Relaxed surfaces of Sr2NdRuO6 (C2/m)

Miller indices refer to the conventional cell with roughly a = 10.1 Å, b = 5.9 Å, c = 6.0 Å, beta = 124.3°. A slab's termination, or an adsorbate's site, needn't be the most stable one. Unless it was free, the lattice is the bulk crystal's, which may come from another functional.

A (11-1) slab (4 Nd, 24 O, 4 Ru and 8 Sr atoms), relaxed in r2SCAN with the first 18 atoms held:
40
Lattice="5.8155 0 0 0.0341 5.9551 0 0 0 30.6857" pbc="T T F"
Ru 5.786 0.11 12.323
O 1.623 1.155 12.289
Nd 2.895 3.087 12.323
O 4.168 5.019 12.357
O 4.758 1.737 12.714
O 0.278 5.771 14.238
Sr 2.846 0.082 14.34
Sr 5.806 3.224 14.479
O 2.593 3.491 14.581
O 3.894 1.569 16.104
Nd 5.757 0.219 16.496
O 1.213 2.151 16.529
Ru 2.866 3.197 16.496
O 4.519 4.242 16.462
O 1.838 4.825 16.887
O 3.139 2.903 18.41
Sr 5.741 3.169 18.512
Sr 2.852 0.356 18.651
O 4.22 1.757 7.79
Nd 5.786 0.069 8.102
O 1.561 1.692 8.379
Ru 2.957 3 8.399
O 4.254 4.411 8.446
O 1.594 4.391 8.645
Sr 5.828 2.985 10.081
Sr 2.861 0.056 10.219
O 3.3 2.611 10.16
O 5.54 0.403 10.35
O 1.04 4.441 11.923
O 5.479 0.598 18.772
O 0.931 4.612 20.375
Ru 5.714 0.341 20.717
O 1.579 1.344 20.656
Nd 2.862 3.282 20.713
O 4.079 5.258 20.714
O 4.738 1.995 21.045
O 0.11 0.08 22.625
Sr 2.684 0.196 22.575
Sr 0.066 3.596 22.569
O 2.457 3.74 22.914

A (100) slab (6 Nd, 36 O, 6 Ru and 12 Sr atoms), relaxed in r2SCAN with the first 20 atoms held:
60
Lattice="8.3475 0 0 -0.1152 8.3467 0 0 0 26.5439" pbc="T T F"
O 6.345 0.053 11.908
O 8.267 2.002 11.908
O 2.114 4.226 11.908
O 4.036 6.175 11.908
Nd 4.075 0.097 12.353
Ru 8.249 0.097 12.353
Ru 4.018 4.271 12.353
Nd 8.191 4.271 12.353
O 1.805 0.142 12.799
O 3.999 2.366 12.799
O 5.922 4.315 12.799
O 8.116 6.54 12.799
O 7.808 0.532 14.218
O 3.577 4.705 14.218
Sr 1.982 2.162 14.384
Sr 6.098 6.335 14.384
Sr 6.013 2.303 14.47
Sr 1.781 6.476 14.47
O 0.186 3.933 14.636
O 4.302 8.106 14.636
O 4.243 1.883 7.951
O 6.413 4.154 7.985
O 0.012 6.056 7.951
O 2.181 8.327 7.985
Nd 0.004 0 8.142
Nd 4.12 4.173 8.142
Ru 4.117 0.071 8.397
Ru 8.234 4.244 8.397
O 6.075 0 8.628
O 8.282 2.286 8.63
O 1.843 4.173 8.628
O 4.051 6.459 8.63
Sr 6.233 2.067 10.094
Sr 2.001 6.24 10.093
O 3.763 0.465 10.159
Sr 1.916 2.208 10.233
O 7.879 4.639 10.159
Sr 6.032 6.382 10.233
O 4.429 3.874 10.4
O 0.198 8.047 10.4
O 2.083 0.444 16.182
O 6.199 4.617 16.182
O 4.338 2.011 16.268
O 0.107 6.184 16.268
Nd 8.081 0.107 16.523
Nd 3.85 4.281 16.523
Ru 3.991 0.065 16.554
Ru 8.107 4.238 16.554
O 7.669 2.37 16.814
O 3.437 6.544 16.814
O 1.643 3.873 16.939
O 5.759 8.046 16.939
O 3.78 0.458 18.436
Sr 1.819 1.844 18.384
Sr 5.748 2.107 18.383
O 7.897 4.632 18.436
Sr 5.935 6.018 18.384
Sr 1.517 6.28 18.383
O 4.478 4.108 18.704
O 0.247 8.281 18.704

A (31-1) slab (4 Nd, 24 O, 4 Ru and 8 Sr atoms), relaxed in r2SCAN with the first 16 atoms held:
40
Lattice="5.9552 0 0 0.2189 8.3447 0 0 0 26.7654" pbc="T T F"
O 3.472 6.453 11.64
Ru 2.961 0.021 11.929
Sr 0.121 2.176 11.947
Nd 3.07 4.193 11.929
Sr 6.02 6.21 11.911
O 2.669 1.933 12.217
O 1.558 7.967 12.963
O 5.01 4.218 13.19
O 4.235 8.32 13.575
O 1.731 4.571 13.802
O 0.402 2.26 14.548
Nd 0 0 14.837
Sr 2.95 2.017 14.818
Ru 0.109 4.172 14.837
Sr 3.224 6.328 14.855
O 5.773 6.085 15.125
O 3.722 0.065 8.029
O 1.761 4.435 8.199
Nd 5.707 0.074 8.903
O 0.319 2.311 8.936
Sr 2.862 2.058 9.036
Sr 3.196 6.349 9.092
Ru 0.218 4.209 9.168
O 5.83 6.121 9.245
O 4.315 3.95 9.926
O 1.837 0.059 10.342
O 1.029 4.202 10.835
O 4.614 0.396 10.891
O 4.412 3.797 15.875
O 2.26 8.336 15.93
O 1.233 4.135 16.423
O 4.711 0.244 16.839
O 3.415 6.417 17.52
Ru 3.072 8.329 17.597
Sr 0.208 2.135 17.729
Sr 6.05 6.188 17.673
O 2.751 1.882 17.829
Nd 3.319 4.12 17.862
O 1.529 8.102 18.566
O 5.304 4.128 18.737

A (11-1) slab (4 Nd, 24 O, 4 Ru and 8 Sr atoms), relaxed in r2SCAN:
40
Lattice="5.8155 0 0 0.0341 5.9551 0 0 0 32.07" pbc="T T F"
O 5.387 0.453 7.926
Sr 2.979 0.163 8.215
O 1.33 4.693 9.265
Ru 5.803 0.143 9.703
O 1.54 1.331 9.776
Nd 2.865 3.135 9.914
O 4.299 4.876 9.867
O 4.51 1.56 10.249
O 0.349 5.759 11.689
Sr 2.854 0.103 11.834
Sr 5.747 3.208 11.887
O 2.544 3.502 12.044
O 3.896 1.587 13.582
Nd 5.767 0.209 13.902
O 4.5 4.25 13.892
O 1.212 2.155 13.999
Ru 2.854 3.199 13.987
O 1.837 4.823 14.377
O 3.143 2.914 15.873
Sr 5.735 3.171 15.952
Sr 2.861 0.355 16.119
O 5.453 0.611 16.198
O 0.977 4.657 17.694
Ru 5.741 0.326 18.083
O 1.568 1.371 18.073
Nd 2.829 3.316 18.169
O 4.13 5.23 18.178
O 4.699 1.938 18.49
O 0.235 0.023 20.027
Sr 2.849 0.318 20.183
Sr 5.742 3.42 20.237
O 2.466 3.722 20.382
O 4.086 1.964 21.821
Nd 5.731 0.389 22.157
O 4.332 4.603 22.206
O 1.24 2.194 22.294
Ru 2.793 3.382 22.368
O 1.484 4.787 22.807
Sr 5.616 3.36 23.856
O 3.208 3.07 24.145

A (11-1) slab (6 Nd, 36 O, 6 Ru and 12 Sr atoms), relaxed in r2SCAN with the first 23 atoms held:
60
Lattice="5.8155 0 0 0.0341 5.9551 0 0 0 39.0301" pbc="T T F"
Sr 5.806 3.224 14.479
O 2.593 3.491 14.581
O 3.894 1.569 16.104
Nd 5.757 0.219 16.496
O 1.213 2.151 16.529
Ru 2.866 3.197 16.496
O 4.519 4.242 16.462
O 1.838 4.825 16.887
O 3.139 2.903 18.41
Sr 5.741 3.169 18.512
Sr 2.852 0.356 18.651
O 5.454 0.623 18.753
O 0.974 4.656 20.277
O 1.564 1.374 20.634
Ru 5.727 0.329 20.668
Nd 2.837 3.306 20.668
O 4.109 5.238 20.702
O 4.699 1.957 21.059
O 0.185 0.035 22.582
Sr 2.787 0.301 22.684
Sr 5.748 3.444 22.823
O 2.534 3.71 22.926
O 3.835 1.788 24.449
O 4.225 1.776 7.817
Nd 5.781 0.083 8.079
O 1.56 1.703 8.364
Ru 2.949 3.014 8.415
O 4.248 4.431 8.459
O 1.584 4.404 8.63
Sr 5.817 3.005 10.071
Sr 2.854 0.053 10.212
O 3.272 2.631 10.18
O 5.549 0.425 10.33
O 1.063 4.45 11.893
Ru 5.791 0.11 12.277
O 1.619 1.155 12.284
O 4.185 5.002 12.311
Nd 2.896 3.077 12.379
O 4.751 1.711 12.728
O 0.265 5.76 14.21
Sr 2.863 0.086 14.299
Nd 5.699 0.44 24.842
Ru 2.807 3.417 24.84
O 4.456 4.465 24.807
O 1.157 2.368 24.871
O 1.774 5.041 25.233
O 3.07 3.126 26.747
Sr 5.692 3.39 26.846
Sr 2.807 0.584 26.96
O 5.418 0.825 27.108
O 0.87 4.834 28.712
O 1.523 1.565 28.983
Nd 2.804 3.507 29.049
O 4.021 5.484 29.045
Ru 5.657 0.565 29.053
O 4.681 2.22 29.381
Sr 2.628 0.422 30.904
Sr 5.823 3.822 30.906
O 0.053 0.305 30.96
O 2.399 3.964 31.249

A (111) slab (6 Nd, 36 O, 6 Ru and 12 Sr atoms), relaxed in r2SCAN with the first 24 atoms held:
60
Lattice="5.8155 0 0 0.0588 8.3473 0 0 0 33.1217" pbc="T T F"
O 1.75 3.867 13.142
O 4.021 0.043 13.456
O 4.885 3.427 13.713
O 1.399 7.95 14.027
O 3.325 6.05 14.729
Sr 0.111 5.941 14.992
Nd 3.022 3.783 15.073
Ru 3.052 7.956 15.073
Sr 0.118 1.624 15.153
O 2.72 1.515 15.416
O 4.704 7.963 16.119
O 1.16 4.138 16.432
O 2.024 7.523 16.69
O 4.295 3.698 17.003
O 0.405 1.799 17.705
Sr 3.007 1.689 17.969
Ru 0.132 3.705 18.049
Nd 0.161 7.878 18.049
Sr 3.072 5.72 18.13
O 5.674 5.61 18.393
O 1.784 3.711 19.095
O 4.114 8.234 19.409
O 4.919 3.271 19.666
O 1.433 7.793 19.98
O 5.28 3.812 8.145
O 1.418 7.967 8.321
Nd 3.258 3.843 8.91
O 3.255 6.127 9.112
Sr 0.248 1.786 9.236
Sr 0.132 5.955 9.162
O 2.823 1.612 9.366
Ru 2.935 8.001 9.363
O 4.805 8.114 10.047
O 1.295 4.182 10.532
O 4.305 3.778 10.969
O 2.183 7.824 11.042
O 0.409 1.918 11.777
Sr 2.981 1.886 12.007
Ru 0.142 3.822 12.055
Sr 3.057 5.714 12.089
Nd 0.061 8.028 12.133
O 5.669 5.744 12.317
O 3.33 5.918 20.806
Nd 3.123 3.633 20.989
Sr 0.126 5.948 21.033
Sr 0.144 1.428 21.115
Ru 3.041 7.84 21.067
O 2.716 1.397 21.345
O 1.002 3.839 22.081
O 4.694 7.884 22.153
O 1.887 7.482 22.589
O 4.194 3.551 23.075
O 0.301 1.706 23.756
Ru 0.248 3.664 23.759
Sr 2.876 1.533 23.887
O 5.745 5.538 24.009
Sr 3.051 5.711 23.96
Nd 5.74 7.823 24.212
O 1.765 3.698 24.802
O 3.718 7.853 24.977

A (100) slab (10 Nd, 60 O, 10 Ru and 20 Sr atoms), relaxed in r2SCAN with the first 40 atoms held:
100
Lattice="8.3475 0 0 -0.1152 8.3467 0 0 0 34.8391" pbc="T T F"
O 7.808 0.532 14.218
O 3.577 4.705 14.218
Sr 1.982 2.162 14.384
Sr 6.098 6.335 14.384
Sr 6.013 2.303 14.47
Sr 1.781 6.476 14.47
O 0.186 3.933 14.636
O 4.302 8.106 14.636
O 2.073 0.15 16.055
O 3.995 2.099 16.055
O 6.189 4.323 16.055
O 8.111 6.272 16.055
Ru 3.977 0.194 16.501
Nd 8.15 0.194 16.501
Nd 3.919 4.368 16.501
Ru 8.093 4.368 16.501
O 5.881 0.239 16.946
O 8.075 2.463 16.946
O 1.649 4.412 16.946
O 3.843 6.637 16.946
O 3.536 0.629 18.365
O 7.652 4.803 18.365
Sr 6.057 2.259 18.531
Sr 1.826 6.433 18.531
Sr 1.74 2.4 18.618
Sr 5.856 6.573 18.618
O 4.261 4.03 18.784
O 0.03 8.203 18.784
O 6.148 0.247 20.203
O 8.07 2.196 20.203
O 1.917 4.421 20.203
O 3.839 6.369 20.203
Nd 3.878 0.292 20.648
Ru 8.052 0.292 20.648
Ru 3.821 4.465 20.648
Nd 7.994 4.465 20.648
O 1.608 0.336 21.094
O 3.802 2.561 21.094
O 5.724 4.509 21.094
O 7.919 6.734 21.094
O 4.19 1.865 7.923
O -0.041 6.038 7.923
Nd 3.969 4.15 8.132
Nd 8.085 8.323 8.132
O 2.149 0.071 8.171
O 6.266 4.244 8.171
Ru 4.011 0.068 8.45
Ru 8.127 4.242 8.45
O 8.095 2.285 8.621
O 1.726 4.098 8.641
O 3.864 6.458 8.621
O 5.842 8.271 8.641
Sr 6.053 2.053 10.1
Sr 1.822 6.226 10.1
O 3.802 0.56 10.211
Sr 1.744 2.065 10.242
O 7.918 4.733 10.211
Sr 5.86 6.238 10.242
O 4.306 3.908 10.387
O 0.074 8.081 10.387
O 7.943 1.982 11.876
O 3.711 6.155 11.876
O 2.047 3.952 12.005
O 6.163 8.126 12.005
Ru 8.159 0.089 12.319
Ru 3.927 4.263 12.319
Nd 4.025 0.064 12.423
Nd 8.141 4.237 12.423
O 1.734 0.332 12.672
O 5.85 4.505 12.672
O 4.146 2.369 12.796
O -0.086 6.543 12.796
O 7.608 0.683 22.509
O 3.377 4.856 22.509
Sr 1.74 2.364 22.666
Sr 5.856 6.538 22.666
Sr 5.937 2.559 22.77
Sr 1.705 6.732 22.77
O 8.162 4.002 22.927
O 3.931 8.175 22.927
O 1.857 0.633 24.495
O 4.167 2.147 24.53
O 5.974 4.807 24.495
O -0.064 6.32 24.53
Ru 3.764 0.218 24.847
Nd 7.864 0.244 24.81
Nd 3.633 4.417 24.81
Ru 7.88 4.392 24.847
O 7.434 2.515 25.134
O 3.203 6.689 25.134
O 1.418 3.983 25.165
O 5.534 8.157 25.165
O 3.581 0.626 26.728
Sr 1.584 1.991 26.674
Sr 5.523 2.25 26.681
O 7.697 4.799 26.728
Sr 5.701 6.165 26.674
Sr 1.292 6.423 26.681
O 0.131 0.073 26.997
O 4.248 4.246 26.997

A (11-1) slab (4 Nd, 24 O, 4 Ru and 8 Sr atoms), relaxed in r2SCAN+rVV10 with the first 18 atoms held:
40
Lattice="5.7971 0 0 0.0384 5.9388 0 0 0 30.6479" pbc="T T F"
Ru 5.773 0.117 12.314
O 1.627 1.159 12.279
Nd 2.894 3.087 12.314
O 4.161 5.015 12.349
O 4.752 1.744 12.707
O 0.29 5.764 14.224
Sr 2.848 0.095 14.328
Sr 5.796 3.226 14.461
O 2.595 3.495 14.565
O 3.892 1.577 16.083
O 4.521 4.245 16.441
Nd 5.75 0.234 16.475
O 1.22 2.162 16.51
Ru 2.87 3.204 16.475
O 1.849 4.83 16.868
O 3.146 2.912 18.386
Sr 5.742 3.181 18.49
Sr 2.855 0.374 18.623
O 4.216 1.757 7.783
Nd 5.771 0.068 8.101
O 1.562 1.683 8.386
Ru 2.954 2.991 8.404
O 4.247 4.403 8.467
O 1.593 4.377 8.657
Sr 0.019 2.975 10.091
Sr 2.852 0.055 10.223
O 3.302 2.59 10.16
O 5.528 0.408 10.347
O 1.044 4.431 11.916
O 5.481 0.616 18.744
O 0.946 4.62 20.345
O 1.597 1.36 20.624
Ru 5.714 0.364 20.685
Nd 2.871 3.298 20.679
O 4.083 5.271 20.679
O 4.749 2.021 21.004
Sr 2.702 0.226 22.544
Sr 0.083 3.607 22.539
O 0.121 0.108 22.595
O 2.477 3.75 22.884

A (100) slab (6 Nd, 36 O, 6 Ru and 12 Sr atoms), relaxed in r2SCAN+rVV10 with the first 20 atoms held:
60
Lattice="8.326 0 0 -0.134 8.325 0 0 0 26.5091" pbc="T T F"
O 3.719 0.437 11.894
O 7.815 4.6 11.894
Sr 6.23 2.063 12.058
Sr 1.93 2.198 12.146
Sr 2 6.225 12.058
Sr 6.026 6.36 12.146
O 4.44 3.824 12.31
O 0.21 7.986 12.31
O 6.326 0.053 13.722
O 8.241 1.998 13.722
O 2.096 4.215 13.722
O 4.011 6.161 13.722
Nd 4.063 0.098 14.169
Ru 8.226 0.098 14.169
Ru 3.996 4.261 14.169
Nd 8.159 4.261 14.169
O 1.8 0.144 14.615
O 3.981 2.361 14.615
O 5.896 4.306 14.615
O 8.077 6.523 14.615
O 8.189 0.65 7.802
O 3.959 4.812 7.802
Sr 1.784 2.259 8.139
O 0.068 3.947 8.089
Sr 5.88 6.421 8.139
O 4.164 8.109 8.089
Sr 6.477 2.289 8.152
Sr 2.247 6.452 8.152
O 2.233 0.454 9.696
O 4.579 1.976 9.725
O 6.329 4.617 9.696
O 0.349 6.138 9.725
Nd 8.315 0.029 9.995
Ru 4.119 0.121 9.99
Nd 4.085 4.192 9.995
Ru 8.215 4.284 9.99
O 7.907 2.341 10.282
O 1.806 3.885 10.286
O 3.677 6.503 10.282
O 5.902 8.047 10.286
O 7.81 0.49 16.115
O 3.58 4.653 16.115
Sr 1.995 2.167 16.278
Sr 6.091 6.33 16.278
Sr 6.025 2.304 16.411
O 0.087 3.822 16.353
Sr 1.795 6.466 16.411
O 4.183 7.984 16.353
O 2.054 0.21 17.876
O 3.986 2.063 17.873
O 6.15 4.373 17.876
O 8.082 6.226 17.873
Ru 4.005 0.108 18.109
Ru 8.101 4.27 18.109
Nd 8.122 0.189 18.371
Nd 3.892 4.351 18.371
O 5.836 0.158 18.475
O 1.606 4.321 18.475
O 7.941 2.472 18.599
O 3.711 6.635 18.599

A (31-1) slab (4 Nd, 24 O, 4 Ru and 8 Sr atoms), relaxed in r2SCAN+rVV10 with the first 16 atoms held:
40
Lattice="5.9389 0 0 0.234 8.3227 0 0 0 26.7252" pbc="T T F"
O 3.475 6.431 11.625
Ru 2.951 0.017 11.913
Sr 0.121 2.164 11.929
Nd 3.068 4.178 11.913
Sr 6.015 6.193 11.898
O 2.661 1.926 12.202
O 1.565 7.941 12.943
O 5.004 4.206 13.168
O 4.237 8.295 13.557
O 1.737 4.56 13.782
O 0.407 2.253 14.523
Nd 0 0 14.812
Sr 2.947 2.014 14.797
Ru 0.117 4.161 14.812
Sr 3.226 6.308 14.827
O 5.766 6.07 15.101
O 3.701 0.056 8.024
O 1.768 4.413 8.196
Nd 5.693 0.064 8.886
O 0.321 2.295 8.939
Sr 2.859 2.042 9.049
Sr 3.192 6.325 9.09
Ru 0.223 4.191 9.162
O 5.824 6.101 9.244
O 4.308 3.934 9.919
O 1.82 0.051 10.332
O 1.03 4.186 10.829
O 4.598 0.393 10.873
O 4.409 3.785 15.852
O 2.271 8.315 15.896
O 1.247 4.127 16.393
O 4.699 0.244 16.806
O 3.416 6.4 17.482
Sr 6.048 6.176 17.635
Ru 3.079 8.309 17.563
Sr 0.209 2.136 17.676
O 2.747 1.883 17.787
Nd 3.314 4.114 17.84
O 1.533 8.089 18.529
O 5.305 4.122 18.701

A (11-1) slab (4 Nd, 24 O, 4 Ru and 8 Sr atoms), relaxed in r2SCAN+rVV10:
40
Lattice="5.7971 0 0 0.0384 5.9388 0 0 0 32.0325" pbc="T T F"
O 5.372 0.485 7.933
Sr 2.964 0.17 8.209
O 1.325 4.68 9.256
Ru 5.789 0.154 9.708
O 1.552 1.328 9.79
Nd 2.871 3.134 9.909
O 4.287 4.882 9.863
O 4.516 1.573 10.273
O 0.362 5.739 11.683
Sr 2.857 0.114 11.833
Sr 5.745 3.206 11.885
O 2.554 3.505 12.036
O 3.892 1.589 13.578
Nd 5.761 0.221 13.89
O 4.504 4.249 13.884
O 1.216 2.166 13.983
Ru 2.859 3.204 13.975
O 1.85 4.829 14.362
O 3.143 2.923 15.858
Sr 5.733 3.18 15.939
Sr 2.865 0.374 16.094
O 5.455 0.631 16.175
O 0.99 4.664 17.671
Ru 5.739 0.35 18.058
O 1.585 1.388 18.05
Nd 2.838 3.333 18.144
O 4.133 5.243 18.149
O 4.707 1.965 18.456
O 0.248 0.049 19.997
Sr 2.854 0.349 20.149
Sr 5.741 3.44 20.2
O 2.478 3.754 20.35
O 4.083 1.981 21.76
Nd 5.729 0.42 22.124
O 1.251 2.226 22.244
O 4.351 4.611 22.17
Ru 2.81 3.401 22.326
O 1.515 4.813 22.778
Sr 5.636 3.385 23.825
O 3.228 3.071 24.1

A (11-1) slab (6 Nd, 36 O, 6 Ru and 12 Sr atoms), relaxed in r2SCAN+rVV10 with the first 24 atoms held:
60
Lattice="5.7971 0 0 0.0384 5.9388 0 0 0 38.9705" pbc="T T F"
Sr 2.848 0.095 14.328
Sr 5.796 3.226 14.461
O 2.595 3.495 14.565
O 3.892 1.577 16.083
O 4.521 4.245 16.441
Nd 5.75 0.234 16.475
O 1.22 2.162 16.51
Ru 2.87 3.204 16.475
O 1.849 4.83 16.868
O 3.146 2.912 18.386
Sr 5.742 3.181 18.49
Sr 2.855 0.374 18.623
O 5.45 0.643 18.727
O 0.989 4.664 20.244
Ru 5.726 0.351 20.637
O 1.58 1.393 20.602
Nd 2.847 3.321 20.637
O 4.114 5.249 20.672
O 4.705 1.978 21.03
O 0.205 0.06 22.547
Sr 2.8 0.329 22.651
Sr 5.749 3.46 22.784
O 2.547 3.73 22.888
O 3.845 1.811 24.405
O 4.221 1.77 7.816
Nd 5.767 0.077 8.085
O 1.561 1.69 8.383
Ru 2.947 3.001 8.427
O 4.242 4.418 8.481
O 1.584 4.387 8.65
Sr 5.807 2.99 10.09
Sr 2.847 0.05 10.226
O 3.277 2.61 10.187
O 5.535 0.422 10.335
O 1.063 4.434 11.896
Ru 5.777 0.115 12.276
O 1.626 1.153 12.285
O 4.176 4.999 12.323
Nd 2.896 3.073 12.375
O 4.753 1.721 12.72
O 0.279 5.755 14.207
Nd 5.703 0.47 24.799
O 1.174 2.395 24.829
Ru 2.822 3.439 24.798
O 4.47 4.483 24.764
O 1.797 5.062 25.19
O 3.088 3.151 26.701
Sr 5.703 3.417 26.802
Sr 2.821 0.618 26.908
O 5.43 0.859 27.057
O 0.896 4.858 28.658
O 1.551 1.598 28.927
Ru 5.668 0.604 28.997
Nd 2.824 3.539 28.993
O 4.036 5.512 28.987
O 4.702 2.262 29.317
Sr 2.655 0.468 30.85
O 0.075 0.349 30.906
Sr 0.034 3.849 30.852
O 2.43 3.991 31.196

A (111) slab (6 Nd, 36 O, 6 Ru and 12 Sr atoms), relaxed in r2SCAN+rVV10 with the first 24 atoms held:
60
Lattice="5.7971 0 0 0.0473 8.3259 0 0 0 33.0677" pbc="T T F"
O 4.654 8.081 13.124
O 1.122 4.267 13.435
O 1.982 7.637 13.696
O 4.247 3.823 14.008
O 0.376 1.927 14.704
Sr 2.972 1.816 14.971
Ru 0.1 3.829 15.05
Nd 0.124 7.992 15.05
Sr 3.026 5.842 15.129
O 5.622 5.73 15.395
O 1.751 3.834 16.092
O 4.016 0.021 16.403
O 4.876 3.39 16.665
O 1.391 7.903 16.976
O 3.318 6.007 17.673
Sr 0.116 5.895 17.939
Nd 3.018 3.745 18.018
Ru 3.042 7.908 18.018
Sr 0.123 1.595 18.097
O 2.719 1.483 18.363
O 4.692 7.914 19.06
O 1.16 4.1 19.371
O 2.02 7.47 19.633
O 4.285 3.656 19.944
O 2.377 8.043 8.142
O 4.257 3.85 8.326
Nd 0.348 8.064 8.893
O 0.293 2.012 9.137
Sr 2.987 1.842 9.181
Sr 3.15 6.021 9.239
Ru 5.776 3.888 9.365
O 5.723 5.841 9.363
O 1.845 4.003 10.043
O 4.158 0.06 10.52
O 1.404 7.987 10.95
O 5.035 3.714 11.048
O 3.319 6.133 11.771
Sr 0.088 6.105 11.997
Ru 3.049 8.032 12.04
Sr 0.107 1.598 12.067
Nd 2.915 3.904 12.12
O 2.713 1.625 12.295
O 0.382 1.786 20.775
Nd 0.228 7.833 20.947
Sr 2.988 1.814 21.002
Ru 0.093 3.705 21.028
Sr 3.054 5.632 21.071
O 5.621 5.604 21.296
O 3.904 8.022 22.02
O 1.738 3.75 22.118
O 4.734 3.352 22.548
O 1.297 7.733 23.025
O 3.217 5.896 23.706
Ru 3.164 7.849 23.703
Sr 5.789 5.715 23.828
O 2.802 1.4 23.929
Sr 0.108 1.569 23.885
Nd 2.794 3.673 24.175
O 4.682 7.888 24.742
O 0.765 3.693 24.926
